Relaxed structures from a DFT study of one Ta atom on free-standing pristine monolayer 1H-NbS2

They can include metastable forms and reference structures, such as a clean host or a free molecule. Learned potentials proposed many of the starting structures, and made any amorphous part.

A slab (Nb16S32Ta, net moment 2 μB), relaxed in rev-vdW-DF2:
49
Lattice="13.3287 0 0 -6.6643 11.543 0 0 0 17" pbc="T T F"
S 1.66 1 6.506
S 4.981 0.952 6.452
S 8.327 0.976 6.456
S 11.676 0.954 6.452
S -0.007 3.843 6.467
S 3.341 3.836 6.457
S 6.671 3.845 6.452
S 9.983 3.844 6.453
S -1.683 6.734 6.461
S 1.654 6.74 6.463
S 5.014 6.731 6.46
S 8.33 6.753 6.451
S -3.302 9.604 6.505
S -0.008 9.636 6.46
S 3.333 9.632 6.468
S 6.628 9.607 6.505
Nb -4.996 10.58 7.916
Nb -0.045 1.947 8.039
Nb 3.372 1.942 8.036
Nb 6.657 1.927 8.013
Nb 10.001 1.923 8.013
Nb -1.687 4.801 8.02
Nb 1.68 4.797 8.021
Nb 5.008 4.801 8.02
Nb 8.327 4.813 8.013
Nb -3.339 7.655 8.038
Nb -0.016 7.709 8.023
Nb 3.348 7.693 8.021
Nb 6.67 7.656 8.037
Nb -1.632 10.608 8.04
Nb 1.659 10.602 8.022
Nb 4.959 10.609 8.041
S 5.012 0.972 9.609
S 8.328 0.982 9.578
S 11.645 0.973 9.611
S 6.674 3.844 9.581
S 9.978 3.842 9.579
S -0.014 3.882 9.591
S 3.346 3.875 9.597
S -1.651 6.709 9.596
S 1.657 6.738 9.574
S 4.981 6.707 9.594
S 8.33 6.716 9.608
S 0.028 9.619 9.601
S 3.296 9.616 9.591
S 1.665 1.188 9.764
S -3.141 9.509 9.774
S 6.467 9.506 9.769
Ta -5.003 10.584 10.549

A slab (Nb16S32Ta, net moment 2 μB), relaxed in rev-vdW-DF2:
49
Lattice="13.3287 0 0 -6.6643 11.543 0 0 0 17" pbc="T T F"
S 9.958 3.869 6.5
S 8.284 0.955 6.579
S 11.63 0.957 6.581
S -0.012 3.878 6.581
S 6.603 3.874 6.579
S 1.628 6.749 6.632
S -1.683 6.777 6.578
S 4.966 6.752 6.639
S 8.277 6.773 6.579
S 3.3 9.644 6.633
S -0.063 9.655 6.647
S 1.659 0.966 6.721
S 4.931 0.965 6.722
S 3.297 3.836 6.651
S -3.368 9.676 6.723
S 6.657 9.655 6.651
Nb -0.107 1.986 8.144
Nb 6.697 1.981 8.145
Nb 9.956 2.008 8.104
Nb -1.759 4.803 8.104
Nb 8.339 4.805 8.105
Nb -3.365 7.638 8.144
Nb 1.636 4.802 8.189
Nb 4.96 4.801 8.191
Nb -0.05 7.734 8.188
Nb 3.29 7.719 8.194
Nb 6.653 7.731 8.191
Nb 1.607 10.604 8.188
Nb 4.989 10.611 8.19
Nb 3.297 1.98 8.282
Nb -5.065 10.584 8.282
Nb -1.663 10.579 8.282
S 8.349 1.004 9.707
S 11.568 1.008 9.706
S -0.087 3.907 9.705
S 6.677 3.903 9.71
S 9.96 3.869 9.707
S -1.694 6.696 9.707
S 1.622 6.746 9.745
S 8.29 6.695 9.711
S 4.969 6.75 9.74
S 3.299 9.65 9.745
S 3.297 3.906 9.81
S 0.001 9.618 9.812
S 6.596 9.62 9.81
S 1.4 1.116 9.879
S 5.187 1.106 9.883
S -3.363 9.383 9.883
Ta 3.289 0.024 10.5

A slab (Nb16S32Ta, net moment 2 μB), relaxed in rev-vdW-DF2:
49
Lattice="13.3287 0 0 -6.6643 11.543 0 0 0 17" pbc="T T F"
S 1.675 1.009 6.281
S 4.992 0.981 6.314
S 8.321 0.982 6.313
S 11.651 1.011 6.285
S 0 3.872 6.327
S 3.351 3.883 6.316
S 6.657 3.905 6.328
S 9.974 3.885 6.319
S 6.661 9.546 6.251
S -3.301 9.61 6.256
S 3.296 9.614 6.256
S 0.001 9.657 6.301
S -1.671 6.74 6.37
S 1.673 6.738 6.369
S 5.075 6.813 6.47
S 8.25 6.815 6.476
Nb -5.038 10.585 7.712
Nb 5.033 10.586 7.716
Nb 0.005 1.926 7.873
Nb 3.346 1.96 7.871
Nb 6.661 1.968 7.867
Nb 9.975 1.955 7.87
Nb -1.675 4.776 7.898
Nb 1.683 4.78 7.899
Nb 4.999 4.815 7.92
Nb 8.319 4.809 7.917
Nb 0.004 7.74 7.902
Nb -3.345 7.763 7.93
Nb 3.357 7.767 7.928
Nb -1.677 10.566 7.858
Nb 1.686 10.572 7.86
Nb 6.663 7.86 8.146
S 5 0.969 9.414
S 8.315 0.971 9.415
S -3.414 9.67 9.416
S 3.404 9.67 9.419
S 1.708 0.955 9.47
S 11.621 0.956 9.466
S 0 3.824 9.459
S 3.338 3.845 9.475
S 6.659 3.846 9.479
S 9.987 3.846 9.468
S -1.653 6.728 9.451
S 1.65 6.729 9.451
S 4.917 6.691 9.514
S 8.402 6.686 9.51
S -0.001 9.669 9.451
Ta 6.663 10.877 9.948
S 6.658 8.789 10.749

A slab (Nb16S32Ta, net moment 2 μB), relaxed in rev-vdW-DF2:
49
Lattice="13.3287 0 0 -6.6643 11.543 0 0 0 17" pbc="T T F"
S 1.715 1.233 6.144
S 11.601 1.191 6.177
S -3.181 9.453 6.245
S 3.175 9.477 6.264
S 5.031 1.017 6.398
S 8.302 1.03 6.405
S -0.009 3.94 6.366
S -1.688 6.706 6.443
S 1.675 6.719 6.44
S -0.009 9.614 6.384
S 6.669 3.923 6.514
S 9.934 3.932 6.483
S 3.396 3.956 6.47
S 5.111 6.813 6.712
S 8.21 6.801 6.709
S 6.671 9.545 7.23
Nb -4.665 10.85 7.438
Nb 4.675 10.825 7.516
Nb -0.005 2.017 7.833
Nb -1.651 10.622 7.925
Nb 1.622 10.631 7.918
Nb 3.366 1.989 7.951
Nb 6.661 1.96 8.022
Nb 9.983 1.967 7.979
Nb -1.651 4.773 8.015
Nb 1.644 4.79 8.006
Nb -3.277 7.67 8.047
Nb -0.013 7.671 7.974
Nb 3.268 7.689 8.043
Nb 5.026 4.792 8.134
Nb 8.313 4.791 8.138
Nb 6.666 7.558 8.617
S 1.653 0.908 9.422
S -3.448 9.693 9.386
S 3.382 9.69 9.407
S 11.715 0.874 9.473
S 4.986 0.957 9.528
S 8.338 0.957 9.537
S 0.003 3.757 9.544
S -0.01 9.636 9.502
Ta 6.711 10.658 9.472
S 3.294 3.817 9.595
S 10.035 3.805 9.612
S -1.632 6.72 9.59
S 1.618 6.719 9.583
S 6.665 3.801 9.684
S 8.545 6.64 9.804
S 4.767 6.652 9.793
S 6.652 8.867 10.856

A slab (Nb16S32Ta, net moment 2 μB), relaxed in rev-vdW-DF2:
49
Lattice="13.3287 0 0 -6.6643 11.543 0 0 0 17" pbc="T T F"
S 4.975 1.306 6.131
S 1.572 1.076 6.311
S 0.11 9.417 6.296
S 8.345 1.004 6.422
S 3.252 3.956 6.425
S 6.488 9.526 6.361
S 11.612 1.034 6.492
S 6.689 4.015 6.481
S 1.572 6.705 6.537
S 4.938 6.76 6.501
S 3.256 9.629 6.473
S -0.087 3.88 6.582
S 9.985 3.921 6.559
S 8.379 6.836 6.745
S -1.812 6.779 6.763
S -3.349 9.581 7.216
Nb -1.342 10.907 7.369
Ta -5.348 10.76 7.746
Nb 3.284 2.031 7.889
Nb 6.698 2.035 7.932
Nb 4.922 4.82 8.042
Nb 1.591 10.644 7.993
Nb 4.901 10.638 7.998
Nb -0.026 1.907 8.091
Nb 9.954 1.956 8.076
Nb 1.633 4.768 8.105
Nb -0.021 7.681 8.149
Nb 3.246 7.683 8.056
Nb 6.549 7.705 8.108
Nb -1.725 4.771 8.21
Nb 8.336 4.807 8.16
Nb -3.367 7.58 8.616
S 5 1.004 9.37
S -0.346 9.752 9.43
S 6.613 9.68 9.534
Nb -3.077 10.577 9.532
S 1.794 0.8 9.61
S 8.254 0.985 9.569
S 11.614 0.957 9.623
S 3.312 3.773 9.604
S 6.591 3.838 9.606
S 4.893 6.728 9.643
S 3.223 9.651 9.572
S 0.004 3.783 9.695
S 9.944 3.8 9.738
S 1.626 6.724 9.676
S 8.053 6.647 9.817
S -1.531 6.619 9.863
S -3.446 8.779 10.869

A slab (Nb16S32Ta, net moment 2 μB), relaxed in rev-vdW-DF2:
49
Lattice="13.3287 0 0 -6.6643 11.543 0 0 0 17" pbc="T T F"
S 3.429 8.78 6.124
S 1.519 6.622 7.141
S 5.268 6.643 7.18
S -0.009 3.781 7.308
S 3.387 3.801 7.267
S -1.629 6.723 7.322
S 11.524 0.795 7.399
S 1.711 0.953 7.381
S 5.076 0.988 7.432
S 6.736 3.841 7.392
S 10.016 3.773 7.396
S 8.432 6.729 7.361
S -3.223 9.649 7.425
S 6.704 9.675 7.472
Nb 3.068 10.568 7.478
S 8.324 1.001 7.638
S 0.344 9.757 7.577
Nb 3.365 7.586 8.373
Nb 1.719 4.765 8.789
Nb 4.998 4.812 8.846
Nb 0.031 1.906 8.914
Nb 3.369 1.957 8.926
Nb -1.636 4.776 8.898
Nb -3.243 7.685 8.946
Nb 0.011 7.69 8.856
Nb 6.785 7.691 8.897
Nb 8.412 4.81 8.962
Nb -4.909 10.633 9.002
Nb -1.605 10.642 9.004
Nb 6.631 2.045 9.069
Nb 10.034 2.034 9.117
Ta 5.341 10.76 9.263
Nb 1.33 10.91 9.645
S 3.339 9.581 9.796
S 1.805 6.782 10.232
S 4.939 6.842 10.257
S 0.083 3.881 10.42
S 3.344 3.922 10.44
S 1.717 1.031 10.508
S 6.637 4.019 10.527
S -1.572 6.703 10.47
S 8.39 6.761 10.501
S -3.256 9.63 10.53
S 4.989 1.001 10.579
S 10.074 3.959 10.582
S 6.836 9.522 10.641
S 11.748 1.079 10.693
S -0.123 9.421 10.71
S 8.352 1.311 10.876

A slab (Nb16S32Ta, net moment 2 μB), relaxed in rev-vdW-DF2:
49
Lattice="13.3287 0 0 -6.6643 11.543 0 0 0 17" pbc="T T F"
S 6.657 3.865 6.5
S 4.983 0.951 6.578
S 8.329 0.953 6.581
S 3.302 3.869 6.578
S 10.015 3.873 6.581
S -1.673 6.744 6.633
S 1.665 6.747 6.638
S 4.976 6.769 6.579
S 8.345 6.772 6.578
S -0.002 9.64 6.632
S -3.363 9.651 6.646
S 1.631 0.96 6.722
S 11.687 0.961 6.721
S -0.004 3.832 6.651
S 3.356 9.651 6.65
S 6.659 9.671 6.722
Nb 3.396 1.977 8.145
Nb 6.654 2.003 8.104
Nb 9.922 1.981 8.144
Nb 5.037 4.8 8.105
Nb 8.268 4.798 8.104
Nb 6.663 7.634 8.144
Nb -1.665 4.798 8.19
Nb 1.66 4.797 8.191
Nb -3.351 7.73 8.188
Nb -0.009 7.716 8.193
Nb 3.351 7.728 8.19
Nb -1.693 10.601 8.188
Nb 1.688 10.606 8.189
Nb -0.004 1.976 8.281
Nb -4.964 10.574 8.281
Nb 4.963 10.579 8.281
S 5.048 1 9.708
S 8.267 1.003 9.705
S 3.376 3.898 9.711
S 6.659 3.864 9.707
S 9.94 3.902 9.706
S -1.678 6.743 9.744
S 1.668 6.746 9.74
S 4.988 6.691 9.71
S 8.334 6.692 9.707
S -0.002 9.646 9.745
S -0.004 3.902 9.81
S -3.3 9.615 9.811
S 3.295 9.616 9.81
S 1.886 1.102 9.882
S 11.429 1.111 9.878
S 6.665 9.378 9.883
Ta -0.011 0.02 10.499

A slab (Nb16S32Ta, net moment 2 μB), relaxed in rev-vdW-DF2:
49
Lattice="13.3287 0 0 -6.6643 11.543 0 0 0 17" pbc="T T F"
S 1.911 0.886 6.156
S -0.067 4.055 6.246
S 6.849 9.447 6.159
S 3.12 9.572 6.247
S 3.405 3.845 6.391
S -1.695 6.732 6.439
S 1.661 6.735 6.386
S 5.038 6.673 6.392
S -3.252 9.572 6.36
S -0.013 9.644 6.438
S 5.112 0.971 6.468
S 6.73 3.811 6.498
S 8.378 6.632 6.47
S 8.444 1.031 6.703
S 9.992 3.716 6.703
S 11.59 1.005 7.226
Nb 0.383 2.075 7.47
Nb 5.057 10.176 7.475
Nb -4.914 10.532 7.828
Nb 1.715 4.797 7.908
Nb 3.366 7.658 7.908
Nb 3.392 1.923 7.958
Nb 5.04 4.785 8.01
Nb -1.658 4.86 8.038
Nb 6.695 7.647 7.96
Nb -3.354 7.726 8.006
Nb -0.024 7.708 7.968
Nb 1.626 10.548 8.037
Nb -1.703 10.584 8.005
Nb 6.652 1.961 8.129
Nb 8.291 4.803 8.129
Nb 9.873 1.996 8.605
S 1.589 0.973 9.44
S 0.018 3.742 9.39
S 3.43 9.652 9.391
S 6.615 9.685 9.443
Ta 12.562 0.447 9.468
S 3.325 3.847 9.523
S 1.684 6.721 9.483
S 4.995 6.74 9.524
S -3.411 9.665 9.54
S 4.945 0.951 9.598
S -1.663 6.776 9.577
S 8.312 6.786 9.599
S -0.036 9.594 9.576
S 6.621 3.872 9.684
S 8.137 0.816 9.788
S 10.025 4.089 9.789
S 11.003 1.343 10.844

A slab (Nb16S32Ta, net moment 2 μB), relaxed in rev-vdW-DF2:
49
Lattice="13.3287 0 0 -6.6643 11.543 0 0 0 17" pbc="T T F"
S 3.701 3.766 6.187
S 1.642 7.112 6.287
S 5.24 0.88 6.578
S 1.82 0.915 6.651
S 6.835 3.914 6.733
S -0.13 4.113 6.709
S 5.146 6.789 6.685
S 0.023 9.681 6.672
S -1.802 6.642 6.844
S -3.38 9.562 6.775
S 3.386 9.763 6.767
S 8.559 1.027 6.933
S 8.284 6.753 6.91
S 6.584 9.711 6.913
S 10.044 3.766 7.106
Nb 2.022 5.004 7.254
S 11.947 1.123 7.757
Nb 3.593 1.85 8.035
Nb 4.996 4.778 8.126
Nb -0.051 7.714 8.133
Nb 3.353 7.68 8.099
Nb 0.784 2.482 8.205
Nb -1.661 10.541 8.238
Nb 6.714 1.977 8.269
Nb 1.652 10.564 8.34
Nb -3.391 7.717 8.433
Nb 6.609 7.773 8.444
Nb -4.963 10.592 8.356
Nb 8.279 4.827 8.497
Nb -1.69 4.755 8.614
Nb 4.878 10.381 8.612
Nb 9.9 1.941 8.837
S 2.83 3.827 9.275
S 1.587 6.469 9.356
S 5.026 0.975 9.755
S 4.854 6.618 9.765
S -0.04 9.527 9.809
S 1.982 0.94 9.941
S 6.485 3.853 9.871
S -1.619 6.772 9.929
S 3.145 9.314 9.927
S -3.286 9.662 9.907
Ta -0.444 0.891 10.021
S 8.045 0.86 10.003
S 8.252 6.795 10.01
S -0.332 3.341 10.243
S 9.854 3.943 10.218
S 6.729 9.822 10.171
S 10.778 0.509 10.813

A slab (Nb16S32Ta, net moment 2 μB), relaxed in rev-vdW-DF2:
49
Lattice="13.3287 0 0 -6.6643 11.543 0 0 0 17" pbc="T T F"
S 3.77 3.609 6.291
S 1.562 7.098 6.411
S 5.128 0.812 6.713
S 6.928 3.844 6.733
S 5.118 6.857 6.678
S -0.05 9.593 6.845
S 8.368 6.786 6.912
S -3.391 9.624 6.911
S 3.318 9.622 6.86
S 8.453 0.893 6.961
S -1.752 6.585 7
S 6.637 9.762 7.093
S 10.11 3.718 7.169
S 0.052 4.046 7.174
Nb 2.236 5.058 7.28
S 11.675 0.907 7.593
S 1.141 1.355 7.562
Nb 5.198 4.876 8.11
Nb 3.517 1.755 8.197
Nb 3.34 7.564 8.25
Nb 6.7 1.944 8.323
Nb -0.054 7.653 8.348
Nb 6.674 7.723 8.43
Nb -1.693 10.539 8.433
Nb 8.347 4.85 8.488
Nb -3.362 7.704 8.527
Nb 1.59 10.502 8.476
Nb -4.831 10.678 8.541
Nb 4.672 10.29 8.717
Nb 9.819 1.829 8.818
Nb -1.724 4.747 8.817
Nb 1.135 3.347 9.191
S 3.431 3.882 9.432
S 1.544 6.191 9.506
Ta -0.359 0.998 9.679
S 4.973 6.664 9.833
S 5.036 1.016 9.894
S 6.589 3.862 9.883
S -0.077 9.473 9.983
S 8.01 0.825 10.087
S -1.675 6.746 10.119
S 8.264 6.805 10.053
S 3.036 9.211 10.092
S -3.315 9.646 10.1
S 6.701 10.078 10.189
S 2.031 1.153 10.312
S 9.757 3.845 10.255
S 10.899 0.489 10.648
S -0.635 3.288 10.709

A slab (Nb16S32Ta, net moment 2 μB), relaxed in rev-vdW-DF2:
49
Lattice="13.3287 0 0 -6.6643 11.543 0 0 0 17" pbc="T T F"
S 1.836 0.772 6.142
S 11.451 0.876 6.249
S 3.505 3.763 6.234
S 1.598 6.876 6.308
S 5.056 0.888 6.38
S 5.05 6.677 6.423
S 6.676 9.498 6.385
S 3.318 9.594 6.415
S 8.305 0.958 6.466
S 6.733 3.818 6.505
S 8.372 6.645 6.509
S -3.288 9.472 6.464
S -0.031 9.575 6.456
S 10.077 3.882 6.712
S -1.67 6.564 6.718
S -0.091 3.812 7.212
Ta 0.051 1.455 7.474
Nb 1.993 4.918 7.618
Nb 3.398 1.845 7.858
Nb 3.373 7.653 7.934
Nb -4.993 10.465 7.938
Nb 5.045 10.513 7.927
Nb 6.599 1.884 8.034
Nb 5.008 4.767 8.008
Nb 6.681 7.635 8.023
Nb -1.693 10.569 8.012
Nb 1.629 10.564 7.992
Nb 9.947 1.871 8.059
Nb 8.288 4.807 8.149
Nb -3.391 7.641 8.13
Nb 0.005 7.707 8.066
Nb -1.788 4.831 8.599
S 1.614 0.935 9.419
S 11.78 1.004 9.408
Nb 0.806 3.232 9.531
S 3.199 3.793 9.522
S 1.688 6.642 9.457
S 3.348 9.594 9.501
S 6.658 9.584 9.537
S 8.29 0.91 9.597
S 4.9 0.955 9.562
S 6.587 3.794 9.627
S 4.977 6.697 9.554
S -3.368 9.629 9.591
S -0.014 9.633 9.599
S 8.273 6.721 9.696
S 9.784 3.675 9.798
S -1.658 6.945 9.788
S -0.733 4.25 10.858

A slab (Nb16S32Ta, net moment 2 μB), relaxed in rev-vdW-DF2:
49
Lattice="13.3287 0 0 -6.6643 11.543 0 0 0 17" pbc="T T F"
S 10.933 1.383 6.259
Ta 12.75 0.335 7.046
S 8.244 0.923 7.486
S 1.681 1 7.519
S 4.991 0.972 7.528
S 6.651 3.855 7.519
S 9.987 3.941 7.486
S -1.664 6.747 7.542
S 1.708 6.708 7.537
S 8.318 6.734 7.527
S -3.355 9.632 7.536
S -0.011 9.609 7.542
S 6.638 9.587 7.518
S 0.006 3.757 7.571
S 3.341 3.851 7.567
S 4.999 6.724 7.567
S 3.413 9.659 7.571
Nb 10.142 1.839 8.85
Nb 3.355 1.93 9.123
Nb 6.665 1.933 9.077
Nb -1.613 4.745 9.061
Nb 1.655 4.796 9.132
Nb 5.011 4.801 9.122
Nb 8.322 4.804 9.077
Nb -3.356 7.694 9.093
Nb 0.052 7.665 9.09
Nb 3.338 7.71 9.132
Nb 6.67 7.673 9.122
Nb -4.993 10.577 9.119
Nb -1.677 10.601 9.093
Nb 1.746 10.565 9.061
Nb -0.013 1.889 9.276
Nb 5.021 10.61 9.275
S 8.431 0.993 10.519
S 10.02 3.744 10.519
S -1.664 6.727 10.62
S 0.006 9.619 10.621
S 1.708 0.947 10.711
S 5.028 0.964 10.672
S 11.595 1 10.741
S 3.347 3.84 10.687
S 6.697 3.828 10.663
S 0.01 3.883 10.736
S 1.698 6.714 10.691
S 5.012 6.724 10.687
S 8.343 6.706 10.671
S -3.316 9.609 10.662
S 3.306 9.592 10.735
S 6.697 9.59 10.711

A slab (Nb16S32Ta, net moment 2 μB), relaxed in rev-vdW-DF2:
49
Lattice="13.3287 0 0 -6.6643 11.543 0 0 0 17" pbc="T T F"
Ta 4.995 10.584 6.448
S 11.663 1.186 7.237
S 3.138 9.507 7.233
S 6.857 9.509 7.224
S 1.682 0.971 7.393
S 4.994 0.982 7.426
S 8.313 0.972 7.387
S 3.342 3.843 7.419
S 6.646 3.843 7.423
S 0.014 3.875 7.403
S 9.984 3.881 7.407
S -1.674 6.737 7.425
S 1.65 6.707 7.406
S 4.998 6.716 7.395
S 8.345 6.708 7.406
S -3.304 9.62 7.403
S -0.035 9.615 7.407
Nb 0.043 1.942 8.966
Nb 3.323 1.931 8.99
Nb 6.674 1.923 8.987
Nb 9.95 1.948 8.96
Nb -1.654 4.797 8.979
Nb 1.677 4.8 8.98
Nb 4.991 4.813 8.99
Nb 8.313 4.798 8.98
Nb -3.346 7.706 8.978
Nb 0.015 7.693 8.979
Nb 3.338 7.654 8.965
Nb 6.659 7.657 8.963
Nb -4.967 10.605 8.962
Nb -1.668 10.6 8.979
Nb 1.625 10.608 8.959
Nb 5.001 10.58 9.081
S 4.995 0.975 10.543
S 8.345 0.953 10.548
S 11.656 1 10.493
S 0.009 3.837 10.543
S 6.652 3.844 10.546
S 9.991 3.841 10.535
S -1.676 6.739 10.538
S 1.68 6.731 10.54
S 8.314 6.732 10.538
S 4.999 6.754 10.55
S -3.34 9.635 10.54
S 0.003 9.629 10.534
S 3.296 9.608 10.494
S 6.693 9.604 10.498
S 1.649 0.95 10.55
S 3.337 3.846 10.552
